Relaxed structures: Ag(111) on SiO2(100) (rutile structure)

The metal film is strained to fit the substrate, and the learned potential PET-MAD placed it. DFT then relaxed the substrate's upper half and the film's two nearest planes, with the rest of the film rigid.

The substrate's slab alone (64 O and 32 Si atoms), relaxed in r2SCAN+rVV10:
96
Lattice="-8.3508 2.6679 0 0 -10.6716 0 0 0 28.8318" pbc="T T F"
O -3.599 -9.339 5.5
O -7.774 -6.671 5.5
O -3.599 -6.671 5.5
O -7.774 -4.003 5.5
O -3.599 -4.003 5.5
O -7.774 -1.336 5.5
O -3.599 -1.336 5.5
O -7.774 1.332 5.5
Si -8.251 -8.005 6.406
Si -4.075 -8.005 6.406
Si -8.251 -5.337 6.406
Si -4.075 -5.337 6.406
Si -8.251 -2.669 6.406
Si -4.075 -2.669 6.406
Si -8.251 -0.002 6.406
Si -4.075 -0.002 6.406
O -0.924 -9.338 7.15
O -5.099 -6.67 7.15
O -0.924 -6.67 7.15
O -5.099 -4.002 7.15
O -0.924 -4.002 7.15
O -5.099 -1.335 7.15
O -0.924 -1.335 7.15
O -5.099 1.333 7.15
O -7.115 -8.004 7.694
O -2.939 -8.004 7.694
O -7.115 -5.336 7.694
O -2.939 -5.336 7.694
O -7.115 -2.668 7.694
O -2.939 -2.669 7.694
O -7.115 -0.001 7.694
O -2.939 -0.001 7.694
Si -2.08 -9.338 8.477
Si -6.255 -6.67 8.477
Si -2.08 -6.67 8.477
Si -6.255 -4.002 8.477
Si -2.08 -4.002 8.477
Si -6.255 -1.334 8.477
Si -2.08 -1.334 8.477
Si -6.255 1.334 8.477
O -5.452 -8.004 9.29
O -1.277 -8.004 9.29
O -5.452 -5.336 9.29
O -1.277 -5.336 9.29
O -5.452 -2.668 9.29
O -1.277 -2.668 9.29
O -5.452 0 9.29
O -1.277 0 9.29
O -3.361 -9.338 9.773
O -7.536 -6.67 9.773
O -3.361 -6.67 9.773
O -7.536 -4.002 9.773
O -3.361 -4.002 9.773
O -7.536 -1.334 9.773
O -3.361 -1.334 9.773
O -7.536 1.334 9.773
Si -8.345 -8.004 10.579
Si -4.17 -8.004 10.579
Si -8.345 -5.336 10.579
Si -4.17 -5.336 10.579
Si -8.345 -2.668 10.579
Si -4.17 -2.668 10.579
Si -8.345 0 10.579
Si -4.17 0 10.579
O -0.858 -9.338 11.357
O -5.034 -6.67 11.358
O -0.858 -6.67 11.357
O -5.034 -4.002 11.358
O -0.858 -4.002 11.357
O -5.034 -1.334 11.358
O -0.858 -1.334 11.358
O -5.034 1.334 11.358
O -7.193 -8.004 11.91
O -3.018 -8.004 11.91
O -7.193 -5.336 11.91
O -3.018 -5.336 11.91
O -7.193 -2.668 11.91
O -3.018 -2.668 11.91
O -7.193 0 11.91
O -3.018 0 11.91
Si -1.991 -9.338 12.65
Si -6.166 -6.67 12.65
Si -1.991 -6.67 12.65
Si -6.166 -4.002 12.65
Si -1.991 -4.002 12.65
Si -6.166 -1.334 12.65
Si -1.991 -1.334 12.65
Si -6.166 1.334 12.65
O -5.686 -8.004 13.554
O -1.511 -8.004 13.554
O -5.686 -5.336 13.554
O -1.511 -5.336 13.554
O -5.686 -2.668 13.554
O -1.511 -2.668 13.554
O -5.686 0 13.554
O -1.511 0 13.554

The strained film alone (48 Ag atoms), relaxed in r2SCAN+rVV10:
48
Lattice="-8.3508 2.6679 0 0 -10.6716 0 0 0 28.8318" pbc="T T F"
Ag -0.889 -10.174 15.857
Ag -3.673 -9.284 15.857
Ag -6.456 -8.395 15.857
Ag -1.585 -7.283 15.857
Ag -4.369 -6.394 15.857
Ag -7.152 -5.505 15.857
Ag -2.281 -4.393 15.857
Ag -5.065 -3.504 15.857
Ag -7.848 -2.615 15.857
Ag -0.193 -2.392 15.857
Ag -2.977 -1.503 15.857
Ag -5.761 -0.614 15.857
Ag -0.46 -8.54 18.166
Ag -3.244 -7.651 18.166
Ag -6.028 -6.762 18.166
Ag -1.156 -5.65 18.166
Ag -3.94 -4.761 18.166
Ag -6.724 -3.871 18.166
Ag -1.852 -2.76 18.166
Ag -4.636 -1.871 18.166
Ag -7.42 -0.981 18.166
Ag -2.548 0.13 18.166
Ag -5.332 1.02 18.166
Ag -8.115 1.909 18.166
Ag -2.121 -8.897 20.469
Ag -4.904 -8.008 20.469
Ag -7.688 -7.118 20.469
Ag -0.033 -6.896 20.469
Ag -2.817 -6.007 20.469
Ag -5.6 -5.117 20.469
Ag -0.729 -4.006 20.469
Ag -3.513 -3.116 20.469
Ag -6.296 -2.227 20.469
Ag -1.425 -1.116 20.469
Ag -4.208 -0.226 20.469
Ag -6.992 0.663 20.469
Ag -0.961 -10.157 22.822
Ag -3.744 -9.268 22.822
Ag -6.528 -8.378 22.822
Ag -1.657 -7.267 22.822
Ag -4.44 -6.377 22.822
Ag -7.224 -5.488 22.822
Ag -2.353 -4.376 22.822
Ag -5.136 -3.487 22.822
Ag -7.92 -2.598 22.822
Ag -0.265 -2.375 22.822
Ag -3.049 -1.486 22.822
Ag -5.832 -0.597 22.822
